Relaxed surfaces of AuGaO2 (P63/mmc)

Miller indices refer to the conventional cell with roughly a = 3.0 Å, c = 12.3 Å. A slab's termination, or an adsorbate's site, needn't be the most stable one. Unless it was free, the lattice is the bulk crystal's, which may come from another functional.

A (10-10) slab (8 Au, 8 Ga and 16 O atoms), relaxed in r2SCAN+rVV10:
32
Lattice="2.989 0 0 0 12.2995 0 0 0 23.7113" pbc="T T F"
O 0 7.141 7.129
Au 0 9.225 7.108
O 0 11.309 7.129
Ga 1.494 6.37 7.988
Ga 1.494 12.079 7.988
O 0 0.981 8.736
O 0 5.169 8.736
Au 0 3.075 8.756
O 1.494 7.14 9.76
Au 1.494 9.225 9.761
O 1.494 11.31 9.76
Ga 0 0.048 10.55
Ga 0 6.101 10.55
O 1.494 0.994 11.411
Au 1.494 3.075 11.393
O 1.494 5.156 11.411
O 0 7.144 12.3
Au 0 9.225 12.318
O 0 11.306 12.3
Ga 1.494 6.198 13.161
Ga 1.494 12.251 13.161
O 0 0.99 13.951
Au 0 3.075 13.951
O 0 5.16 13.951
O 1.494 7.131 14.975
Au 1.494 9.225 14.955
O 1.494 11.318 14.975
Ga 0 0.22 15.724
Ga 0 5.93 15.724
O 1.494 0.991 16.582
Au 1.494 3.075 16.603
O 1.494 5.159 16.582

A (10-10) slab (12 Au, 12 Ga and 24 O atoms), relaxed in r2SCAN+rVV10 with the first 22 atoms held:
48
Lattice="2.989 0 0 0 12.2995 0 0 0 28.8884" pbc="T T F"
O 1.494 0.989 11.424
Au 1.494 3.075 11.424
O 1.494 5.16 11.424
O 0 7.139 12.287
Au 0 9.225 12.287
O 0 11.31 12.287
Ga 1.494 0 13.15
Ga 1.494 6.15 13.15
O 0 0.989 14.013
Au 0 3.075 14.013
O 0 5.16 14.013
O 1.494 7.139 14.876
Au 1.494 9.225 14.876
O 1.494 11.31 14.876
Ga 0 0 15.738
Ga 0 6.15 15.738
O 1.494 0.989 16.601
Au 1.494 3.075 16.601
O 1.494 5.16 16.601
O 0 7.139 17.464
Au 0 9.225 17.464
O 0 11.31 17.464
O 0 7.136 7.13
Au 0 9.225 7.108
O 0 11.313 7.13
Ga 1.494 6.367 7.99
Ga 1.494 12.082 7.99
O 0 0.982 8.748
O 0 5.168 8.748
Au 0 3.075 8.777
O 1.494 7.14 9.755
Au 1.494 9.225 9.751
O 1.494 11.309 9.755
Ga 0 0.033 10.555
Ga 0 6.117 10.555
Ga 1.494 6.183 18.333
Ga 1.494 12.267 18.333
O 0 0.99 19.133
Au 0 3.075 19.138
O 0 5.16 19.133
O 1.494 7.132 20.14
Au 1.494 9.225 20.111
O 1.494 11.317 20.14
Ga 0 0.217 20.898
Ga 0 5.932 20.898
O 1.494 0.987 21.759
Au 1.494 3.075 21.78
O 1.494 5.163 21.759
